Relaxed surfaces of Cu10Sb3 (P63/m)

Miller indices refer to the conventional cell with roughly a = 10.1 Å, c = 4.3 Å. A slab's termination, or an adsorbate's site, needn't be the most stable one. Unless it was free, the lattice is the bulk crystal's, which may come from another functional.

A (11-20) slab with NH3 added as an adsorbate (Cu80H3NSb24), relaxed in r2SCAN with the first 54 atoms held:
108
Lattice="8.5111 0 0 0 17.3362 0 0 0 24.2125" pbc="T T F"
Sb 1.064 16.538 5.794
Sb 5.319 16.538 5.794
Cu 3.192 15.104 6.547
Cu 7.447 15.104 6.547
Cu 1.064 9.211 6.626
Cu 5.319 9.211 6.626
Sb 1.064 11.926 6.768
Sb 5.319 11.926 6.768
Cu 3.192 7.955 6.861
Cu 7.447 7.955 6.861
Cu 1.064 1.626 6.978
Cu 5.319 1.626 6.978
Cu 3.192 0.204 7.14
Cu 7.447 0.204 7.14
Cu 3.192 10.347 7.43
Cu 7.447 10.347 7.43
Cu 1.064 4.177 7.497
Cu 5.319 4.177 7.497
Cu 1.064 14.437 7.707
Cu 5.319 14.437 7.707
Cu 3.192 2.839 7.767
Cu 7.447 2.839 7.767
Cu 1.064 7.199 8.083
Cu 5.319 7.199 8.083
Cu 3.192 12.981 8.12
Cu 7.447 12.981 8.12
Sb 3.192 5.519 8.206
Sb 7.447 5.519 8.206
Cu 1.064 16.928 8.48
Cu 5.319 16.928 8.48
Cu 1.064 9.797 8.932
Cu 5.319 9.797 8.932
Cu 3.192 15.446 8.914
Cu 7.447 15.446 8.914
Cu 1.064 2.562 9.223
Cu 5.319 2.562 9.223
Cu 3.192 8.241 9.198
Cu 7.447 8.241 9.198
Sb 3.192 0.926 9.691
Sb 7.447 0.926 9.691
Cu 1.064 12.493 9.768
Cu 5.319 12.493 9.768
Cu 1.064 5.044 10.114
Cu 5.319 5.044 10.114
Sb 3.192 10.893 10.144
Sb 7.447 10.893 10.144
Sb 1.064 15.111 10.441
Sb 5.319 15.111 10.441
Cu 3.192 3.625 10.471
Cu 7.447 3.625 10.471
Cu 3.192 13.512 10.818
Cu 7.447 13.512 10.818
Sb 1.064 7.742 10.895
Sb 5.319 7.742 10.895
Cu 7.447 6.15 11.158
Cu 3.192 6.152 11.155
Cu 1.06 0.341 11.533
Cu 5.324 0.342 11.531
Cu 3.192 16.294 11.737
Cu 7.447 16.277 11.734
Cu 1.083 10.316 11.751
Cu 5.301 10.316 11.751
Sb 1.065 3.025 11.911
Sb 5.318 3.025 11.911
Cu 1.053 12.816 12.228
Cu 5.331 12.816 12.228
Cu 3.192 8.869 12.279
Cu 7.447 8.863 12.315
Cu 3.192 1.501 12.56
Cu 7.447 1.51 12.554
Cu 1.064 5.726 12.727
Cu 5.32 5.726 12.727
Cu 7.448 11.394 12.68
Cu 3.192 11.452 12.821
Cu 3.192 4.28 12.896
Cu 7.447 4.275 12.897
Cu 1.066 15.927 13.312
Cu 5.318 15.928 13.311
Cu 1.057 8.293 13.654
Cu 5.327 8.293 13.654
Sb 3.193 14.295 13.691
Cu 3.192 6.744 13.751
Cu 7.447 6.732 13.756
Sb 7.447 14.389 13.839
Cu 1.067 1.062 14.011
Cu 5.317 1.062 14.011
Cu 1.056 10.872 14.14
Cu 5.328 10.871 14.14
Cu 3.192 16.984 14.109
Cu 7.447 17.01 14.114
Cu 1.066 3.61 14.55
Cu 5.318 3.61 14.55
Cu 1.067 13.267 14.631
Cu 5.318 13.265 14.632
Sb 3.192 9.43 14.886
Sb 7.448 9.459 14.959
Cu 7.448 12.059 14.987
Cu 3.192 12.058 15.229
Cu 3.192 4.685 15.257
Cu 7.447 4.679 15.259
Sb 3.192 2.016 15.362
Sb 7.447 2.022 15.363
Sb 1.062 6.167 15.412
Sb 5.322 6.167 15.412
N 3.193 12.259 17.28
H 3.208 13.231 17.568
H 2.366 11.832 17.684
H 4.004 11.805 17.684
